Hexagonal Sc2Cd2CP2 from first principles

The formula and the starting structure were drawn at random, so another structure may well be more stable.

How was it computed?
The geometry is from PBE (Quantum ESPRESSO, 45 Ry cutoff) under symmetry constraints. Values from the machine-learned potential PET-OMAD-S follow a separate relaxation.

Computing times, on virtual CPUs of a shared server
Method | k-points | One run
PBE (Quantum ESPRESSO) | 11×11×4 | 1.8 min on 4 CPUs
PET-OMAD-S | n/a | under 1 s on 1 CPU
One run is the wall time to compute the 7-atom cell from scratch, at fixed geometry with those k-points, plus any analysis of its bands, orbitals and charges, which differs between methods.

The density of states is a broadened average over interpolated bands, and can be 20% or more from the value at the Fermi level itself. The formation energy's elemental references include diamond-cubic C and orthorhombic P.

Where are the atoms?
The crystal is hexagonal (P-6m2). Its primitive cell in POSCAR format:
Sc2Cd2CP2
1.0
3.8715 0 0
-1.9358 3.3528 0
0 0 10.5167
C P Sc Cd
1 2 2 2
Direct
0.6667 0.3333 0
0.3333 0.6667 0.6526
0.3333 0.6667 0.3474
0.6667 0.3333 0.5
0.3333 0.6667 0
0.6667 0.3333 0.2119
0.6667 0.3333 0.7881

What is known of its stability?
At 0 K, PET-OMAD-S finds a vibration that is very soft or unstable.

What does the calculation predict?
Formation energy (eV/atom): PBE gives −0.311, PET-OMAD-S gives −0.325
Volume per atom (Å³): PBE gives 19.50, PET-OMAD-S gives 18.74
Bulk modulus (GPa): PET-OMAD-S gives 92
Density of states at E_F (states/eV per atom): PBE gives 0.09

It has no band gap in PBE.